Relaxed surfaces of MgCd3Y8Se16 (P-4m2)

Miller indices refer to the conventional cell with roughly a = 8.2 Å, c = 11.7 Å. A slab's termination, or an adsorbate's site, needn't be the most stable one. Unless it was free, the lattice is the bulk crystal's, which may come from another functional.

A (001) slab (6 Cd, 2 Mg, 32 Se and 16 Y atoms), relaxed in r2SCAN+rVV10 with the first 26 atoms held:
56
Lattice="8.2459 0 0 0 16.4918 0 0 0 26.9477" pbc="T T F"
Se 2.129 0 11.982
Se 6.117 0 11.982
Y 4.123 2.048 12.029
Y 4.123 6.198 12.029
Se 2.129 8.246 11.982
Se 6.117 8.246 11.982
Y 4.123 10.294 12.029
Y 4.123 14.444 12.029
Se 2.172 4.123 12.078
Se 6.074 4.123 12.078
Se 2.172 12.369 12.078
Se 6.074 12.369 12.078
Mg 0 0 13.474
Mg 0 8.246 13.474
Se 4.123 2.172 14.87
Y 2.048 4.123 14.918
Y 6.198 4.123 14.918
Se 4.123 6.074 14.87
Se 4.123 10.418 14.87
Y 2.048 12.369 14.918
Y 6.198 12.369 14.918
Se 4.123 14.32 14.87
Se 0 2.129 14.966
Se 0 6.117 14.966
Se 0 10.375 14.966
Se 0 14.363 14.966
Se 0 2.051 8.759
Se 0 6.195 8.759
Se 0 10.127 8.934
Se 0 14.61 8.934
Se 4.123 9.937 9.053
Cd 4.123 12.369 9.123
Se 4.123 14.8 9.053
Se 4.123 1.867 9.225
Se 4.123 6.379 9.225
Y 1.919 0.159 9.264
Y 6.327 0.159 9.264
Y 1.919 8.087 9.264
Y 6.327 8.087 9.264
Cd 0 12.369 10.334
Cd 0 4.123 10.406
Cd 4.123 8.381 16.609
Cd 4.123 16.357 16.609
Y 0 1.718 17.664
Cd 4.123 4.123 17.709
Y 0 6.528 17.664
Y 0 10.384 17.705
Se 1.944 12.369 17.721
Se 6.302 12.369 17.721
Y 0 14.354 17.705
Se 1.677 4.123 17.886
Se 6.569 4.123 17.886
Se 1.967 8.315 18.119
Se 6.278 8.315 18.119
Se 1.967 16.423 18.119
Se 6.278 16.423 18.119

A (210) slab (9 Cd, 3 Mg, 48 Se and 24 Y atoms), relaxed in r2SCAN+rVV10 with the first 28 atoms held:
84
Lattice="11.6477 0 0 0 18.4383 0 0 0 25.5861" pbc="T T F"
Se 7.359 0.876 11.344
Se 1.396 10.092 11.338
Y 10.203 0.916 11.424
Cd 8.732 5.532 11.436
Y 10.203 10.147 11.448
Mg 0 14.751 11.436
Se 1.396 0.971 11.535
Se 7.359 10.187 11.529
Se 4.289 3.78 12.312
Se 4.448 12.994 12.315
Se 10.252 3.589 12.408
Y 1.444 3.7 12.352
Se 10.156 12.847 12.388
Y 7.297 12.911 12.356
Se 1.492 6.423 13.22
Se 7.2 15.629 13.193
Cd 5.824 1.844 13.28
Y 4.351 6.455 13.284
Cd 2.916 11.063 13.28
Se 1.492 15.703 13.34
Y 4.351 15.671 13.276
Se 7.2 6.497 13.367
Se 10.252 0.099 14.153
Se 4.448 9.132 14.246
Y 7.297 9.215 14.204
Se 10.156 9.279 14.172
Se 4.289 18.346 14.248
Y 1.444 18.426 14.208
Se 7.328 9.169 7.43
Se 1.392 0.009 7.495
Se 1.129 8.458 7.778
Se 7.638 17.692 7.787
Y 10.039 8.647 7.99
Y 10.383 17.822 8.002
Se 4.257 11.256 8.44
Se 4.489 2.028 8.483
Cd 7.656 11.46 8.634
Y 7.24 1.877 8.821
Se 10.111 1.995 8.772
Y 1.526 11.086 8.817
Se 10.346 11.235 8.769
Mg 1.055 2.15 8.892
Se 7.274 4.644 9.334
Se 1.448 13.846 9.427
Cd 5.654 9.22 9.517
Cd 3.129 18.375 9.469
Se 1.63 4.576 9.57
Se 7.084 13.826 9.554
Y 4.532 4.51 9.698
Y 4.183 13.717 9.702
Y 1.425 7.333 10.419
Se 10.209 7.484 10.423
Y 7.332 16.567 10.427
Se 10.208 16.658 10.448
Se 4.275 7.248 10.502
Se 4.485 16.449 10.501
Se 1.482 2.722 15.011
Se 7.262 11.952 15.014
Se 7.338 2.861 15.156
Mg 11.589 7.322 15.168
Se 1.402 12.08 15.161
Cd 8.839 16.513 15.204
Y 10.25 2.8 15.391
Y 10.142 11.991 15.376
Y 7.473 5.661 15.949
Y 1.266 14.876 15.931
Se 4.576 5.536 16.03
Se 4.155 14.751 16.021
Se 10.166 5.473 16.093
Se 10.231 14.621 16.268
Cd 3.612 3.133 16.469
Cd 5.12 12.344 16.466
Se 7.164 8.252 16.843
Se 1.561 17.465 16.837
Y 4.392 8.291 16.878
Y 4.335 17.507 16.884
Se 1.637 7.908 16.991
Se 7.08 17.111 17.085
Y 7.371 1.32 17.459
Y 1.358 10.535 17.462
Se 9.857 2.012 17.934
Se 10.501 11.17 17.912
Se 4.647 1.565 18.193
Se 4.083 10.784 18.197

A (103) slab (9 Cd, 3 Mg, 48 Se and 24 Y atoms), relaxed in r2SCAN+rVV10 with the first 36 atoms held:
84
Lattice="8.2459 0 0 0 27.3426 0 0 0 25.8557" pbc="T T F"
Se 4.123 0.061 11.007
Se 0 13.712 10.994
Se 0 0.063 11.112
Se 4.123 13.786 11.136
Se 1.964 6.856 11.18
Se 6.282 6.856 11.18
Se 2.172 20.519 11.163
Se 6.074 20.519 11.163
Y 0 4.954 11.969
Y 4.123 18.622 12.002
Se 1.958 3.059 12.793
Se 6.288 3.059 12.793
Se 0 9.806 12.834
Se 2.129 16.748 12.832
Se 6.117 16.748 12.832
Se 4.123 23.474 12.857
Se 0 23.554 12.926
Se 4.123 9.868 12.98
Cd 0 12.412 13.3
Cd 4.123 26.086 13.307
Y 0 1.216 13.729
Y 4.123 14.916 13.747
Y 2.048 21.729 13.732
Y 6.198 21.729 13.732
Y 2.057 8.07 13.758
Y 6.189 8.07 13.758
Cd 4.123 3.713 14.182
Mg 0 17.384 14.182
Se 0 6.252 14.507
Se 4.123 19.943 14.519
Se 4.123 6.325 14.648
Se 0 19.945 14.625
Se 2.172 13.059 14.675
Se 6.074 13.059 14.675
Se 1.964 26.739 14.693
Se 6.282 26.739 14.693
Se 2.388 0.518 7.627
Se 1.798 14.194 7.646
Y 0.49 12.203 8.753
Y 3.667 25.873 8.773
Se 4.176 3.477 9.067
Se 6.477 10.537 9.086
Se 8.192 17.151 9.058
Se 5.931 24.236 9.177
Se 2.181 10.161 9.296
Se 1.939 23.879 9.367
Se 8.188 3.666 9.494
Se 4.187 17.347 9.521
Y 2.036 1.844 9.961
Y 2.085 15.534 9.98
Y 6.192 1.96 10.279
Y 8.238 8.778 10.256
Y 6.187 15.652 10.311
Y 4.135 22.468 10.271
Cd 0.006 19.225 10.448
Cd 4.117 5.539 10.472
Cd 4.328 11.158 10.527
Mg 8.075 24.822 10.541
Y 4.124 11.21 15.582
Y 8.244 24.871 15.561
Se 6.163 23.015 16.326
Se 8.199 2.435 16.406
Se 6.224 9.359 16.362
Se 4.164 16.105 16.422
Cd 7.177 4.866 16.524
Se 2.228 9.171 16.503
Se 8.224 16.175 16.477
Cd 5.158 18.536 16.54
Se 1.868 22.81 16.472
Se 4.139 2.502 16.558
Mg 0.153 10.575 17.041
Y 6.122 0.602 17.14
Y 2.103 0.659 17.126
Y 4.441 7.428 17.142
Y 1.994 14.326 17.111
Y 6.264 14.272 17.127
Y 7.913 21.068 17.123
Cd 3.936 24.311 17.079
Se 4.111 12.661 17.965
Se 0.01 26.306 17.962
Se 0.042 12.704 18.304
Se 4.079 26.45 18.427
Se 5.908 5.742 18.528
Se 6.436 19.417 18.535
